Relaxed structures: Fm-3m Ag(100) on P-43m Cu3TaS4(100)

13 cells of Ag(100) on 4 of Cu3TaS4(100), with [05-1] along [001]; the film is strained by +4.7% and +4.7% in the plane and −6.7% along its normal. The learned potential PET-MAD placed the film on the substrate, for up to three pairs of terminations. DFT then relaxed up to 6 Å on each side of the interface, with the rest of the substrate held and the rest of the film rigid, and the same atoms of each slab alone.

The interface (Ag78Cu48S64Ta16), relaxed in r2SCAN+rVV10:
206
Lattice="0 10.8961 0 -10.8961 0 0 0 0 46.08" pbc="T T F"
Cu -8.173 2.725 7.096
Cu -2.725 8.173 7.096
S -4.104 1.343 8.251
S -9.514 1.383 8.26
S -6.828 4.066 8.257
S -1.34 4.107 8.255
S -9.553 6.791 8.251
S -4.066 6.831 8.26
S -1.38 9.514 8.257
S -6.788 9.556 8.255
Ta -2.722 2.724 9.438
Ta -8.17 8.172 9.438
Cu -8.1 0.003 9.587
Cu -2.804 -0.001 9.589
Cu -5.448 2.644 9.59
Ta -8.171 2.725 9.629
Cu -10.893 2.796 9.589
Cu -8.252 5.447 9.589
Cu -2.652 5.451 9.587
Cu 0 8.092 9.59
Cu -5.445 8.243 9.589
Ta -2.722 8.174 9.629
S -1.414 1.409 10.833
S -4.036 4.033 10.834
S -6.862 6.858 10.833
S -9.485 9.481 10.834
S -6.844 1.392 10.949
S -9.505 4.054 10.948
S -1.396 6.84 10.949
S -4.056 9.502 10.948
Cu -2.724 2.723 12.241
Cu -8.172 8.171 12.241
Cu -8.173 2.724 12.319
Cu -2.725 8.172 12.319
S -9.505 1.391 13.667
S -4.057 1.391 13.667
S -6.839 4.057 13.667
S -1.391 4.057 13.667
S -9.505 6.839 13.667
S -4.057 6.839 13.667
S -6.839 9.505 13.667
S -1.391 9.505 13.667
Cu -8.172 0 15
Cu -2.724 0 15
Ta -8.172 2.724 15
Cu -5.448 2.724 15
Ta -2.724 2.724 15
Cu 0 2.724 15
Cu -8.172 5.448 15
Cu -2.724 5.448 15
Ta -8.172 8.172 15
Cu -5.448 8.172 15
Ta -2.724 8.172 15
Cu 0 8.172 15
S -6.839 1.391 16.334
S -1.391 1.391 16.334
S -9.505 4.057 16.334
S -4.057 4.057 16.334
S -6.839 6.839 16.334
S -1.391 6.839 16.334
S -9.505 9.505 16.334
S -4.057 9.505 16.334
Cu -8.172 2.724 17.724
Cu -2.724 2.724 17.724
Cu -8.172 8.172 17.724
Cu -2.724 8.172 17.724
S -9.505 1.391 19.115
S -4.057 1.391 19.115
S -6.839 4.057 19.115
S -1.391 4.057 19.115
S -9.505 6.839 19.115
S -4.057 6.839 19.115
S -6.839 9.505 19.115
S -1.391 9.505 19.115
Cu -8.172 0 20.449
Cu -2.724 0 20.449
Ta -8.172 2.724 20.449
Cu -5.448 2.724 20.449
Ta -2.724 2.724 20.449
Cu 0 2.724 20.449
Cu -8.172 5.448 20.449
Cu -2.724 5.448 20.449
Ta -8.172 8.172 20.449
Cu -5.448 8.172 20.449
Ta -2.724 8.172 20.449
Cu 0 8.172 20.449
S -6.839 1.391 21.782
S -1.391 1.391 21.782
S -9.505 4.057 21.782
S -4.057 4.057 21.782
S -6.839 6.839 21.782
S -1.391 6.839 21.782
S -9.505 9.505 21.782
S -4.057 9.505 21.782
Cu -8.168 8.167 23.111
Cu -2.748 2.727 23.181
Cu -8.119 2.771 23.174
Cu -2.78 8.104 23.176
S -9.497 6.808 24.449
S -6.824 9.511 24.449
S -9.452 1.437 24.488
S -4.053 1.407 24.536
S -1.474 4.064 24.546
S -1.419 9.395 24.503
S -6.819 4.058 24.587
S -4.078 6.801 24.585
Cu -8.143 0.009 25.748
Cu -10.859 2.817 25.682
Cu -2.703 10.852 25.707
Cu -8.198 5.456 25.821
Cu -0.023 8.055 25.775
Ta -8.192 8.191 25.762
Cu -5.471 8.197 25.789
Ta -8.163 2.723 25.927
Cu -5.435 2.706 25.868
Ta -2.707 2.669 25.943
Cu -2.767 5.404 25.909
Ta -2.737 8.127 25.934
S -1.166 1.248 26.948
S -9.576 9.533 27.034
S -6.798 1.299 27.125
S -9.576 4.107 27.112
S -4.099 9.546 27.133
S -4.081 4.02 27.228
S -1.355 6.766 27.183
S -6.913 6.888 27.173
Cu -2.872 0.446 28.27
Cu -8.552 8.019 28.449
Ag -0.657 0.907 29.65
Ag -7.436 1.767 29.614
Ag -3.299 2.639 29.592
Ag -9.967 3.391 29.624
Ag -1.579 5.084 29.649
Ag -4.979 0.089 29.697
Ag -5.762 4.265 29.651
Ag -8.275 5.791 29.724
Ag -4.049 6.741 29.724
Ag -10.832 7.532 29.666
Ag -2.368 9.19 29.688
Ag -9.101 10.245 29.695
Ag -6.394 8.474 29.774
Ag -2.816 0.51 31.418
Ag -8.676 8.016 31.396
Ag -9.523 1.355 31.533
Ag -5.348 2.173 31.528
Ag -1.154 3 31.492
Ag -7.835 3.776 31.541
Ag -3.645 4.638 31.539
Ag -10.379 5.462 31.534
Ag -6.157 6.299 31.545
Ag -0.299 9.696 31.504
Ag -7.021 10.563 31.538
Ag -1.963 7.157 31.571
Ag -4.423 8.867 31.592
Ag -4.892 0.06 33.401
Ag -0.738 0.898 33.388
Ag -7.422 1.715 33.437
Ag -3.225 2.543 33.398
Ag -9.942 3.406 33.427
Ag -5.739 4.235 33.435
Ag -1.557 5.073 33.434
Ag -8.266 5.933 33.385
Ag -4.071 6.75 33.431
Ag -10.745 7.601 33.392
Ag -6.611 8.427 33.382
Ag -2.369 9.305 33.411
Ag -9.108 10.086 33.389
Ag -2.811 0.469 35.295
Ag -9.516 1.308 35.295
Ag -5.325 2.146 35.295
Ag -1.135 2.984 35.295
Ag -7.84 3.822 35.295
Ag -3.649 4.66 35.295
Ag -10.354 5.498 35.295
Ag -6.164 6.337 35.295
Ag -1.973 7.175 35.295
Ag -8.678 8.013 35.295
Ag -4.487 8.851 35.295
Ag -0.296 9.689 35.295
Ag -7.002 10.527 35.295
Ag -4.909 0.05 37.21
Ag -0.718 0.888 37.21
Ag -7.423 1.726 37.21
Ag -3.233 2.564 37.21
Ag -9.938 3.402 37.21
Ag -5.747 4.241 37.21
Ag -1.556 5.079 37.21
Ag -8.262 5.917 37.21
Ag -4.071 6.755 37.21
Ag -10.776 7.593 37.21
Ag -6.585 8.431 37.21
Ag -2.394 9.27 37.21
Ag -9.1 10.108 37.21
Ag -2.815 0.47 39.07
Ag -9.521 1.308 39.07
Ag -5.33 2.147 39.07
Ag -1.139 2.985 39.07
Ag -7.844 3.823 39.07
Ag -3.653 4.661 39.07
Ag -10.359 5.499 39.07
Ag -6.168 6.337 39.07
Ag -1.977 7.176 39.07
Ag -8.682 8.014 39.07
Ag -4.492 8.852 39.07
Ag -0.301 9.69 39.07
Ag -7.006 10.528 39.07

The strained slab of Fm-3m Ag(100) alone (Ag78), relaxed in r2SCAN+rVV10:
78
Lattice="0 10.8961 0 -10.8961 0 0 0 0 23.04" pbc="T T F"
Ag -4.912 0.031 6.846
Ag -0.722 0.869 6.846
Ag -7.427 1.708 6.846
Ag -3.236 2.546 6.846
Ag -9.941 3.384 6.846
Ag -5.751 4.222 6.846
Ag -1.56 5.06 6.846
Ag -8.265 5.898 6.846
Ag -4.074 6.737 6.846
Ag -10.78 7.575 6.846
Ag -6.589 8.413 6.846
Ag -2.398 9.251 6.846
Ag -9.103 10.089 6.846
Ag -2.817 0.45 8.689
Ag -9.522 1.288 8.689
Ag -5.331 2.126 8.689
Ag -1.14 2.964 8.689
Ag -7.846 3.803 8.689
Ag -3.655 4.641 8.689
Ag -10.36 5.479 8.689
Ag -6.169 6.317 8.689
Ag -1.978 7.155 8.689
Ag -8.684 7.993 8.689
Ag -4.493 8.832 8.689
Ag -0.302 9.67 8.689
Ag -7.007 10.508 8.689
Ag -4.911 0.03 10.578
Ag -0.721 0.869 10.578
Ag -7.426 1.707 10.578
Ag -3.235 2.545 10.578
Ag -9.94 3.383 10.578
Ag -5.749 4.221 10.578
Ag -1.559 5.059 10.578
Ag -8.264 5.898 10.578
Ag -4.073 6.736 10.578
Ag -10.778 7.574 10.578
Ag -6.588 8.412 10.578
Ag -2.397 9.25 10.578
Ag -9.102 10.088 10.578
Ag -2.815 0.449 12.466
Ag -9.521 1.287 12.466
Ag -5.33 2.126 12.466
Ag -1.139 2.964 12.466
Ag -7.844 3.802 12.466
Ag -3.654 4.64 12.466
Ag -10.359 5.478 12.466
Ag -6.168 6.316 12.466
Ag -1.977 7.155 12.466
Ag -8.683 7.993 12.466
Ag -4.492 8.831 12.466
Ag -0.301 9.669 12.466
Ag -7.006 10.507 12.466
Ag -4.913 0.03 14.381
Ag -0.723 0.868 14.381
Ag -7.428 1.706 14.381
Ag -3.237 2.544 14.381
Ag -9.942 3.382 14.381
Ag -5.752 4.22 14.381
Ag -1.561 5.059 14.381
Ag -8.266 5.897 14.381
Ag -4.075 6.735 14.381
Ag -10.78 7.573 14.381
Ag -6.59 8.411 14.381
Ag -2.399 9.249 14.381
Ag -9.104 10.088 14.381
Ag -2.82 0.45 16.241
Ag -9.525 1.288 16.241
Ag -5.334 2.126 16.241
Ag -1.143 2.965 16.241
Ag -7.849 3.803 16.241
Ag -3.658 4.641 16.241
Ag -10.363 5.479 16.241
Ag -6.172 6.317 16.241
Ag -1.982 7.155 16.241
Ag -8.687 7.994 16.241
Ag -4.496 8.832 16.241
Ag -0.305 9.67 16.241
Ag -7.011 10.508 16.241
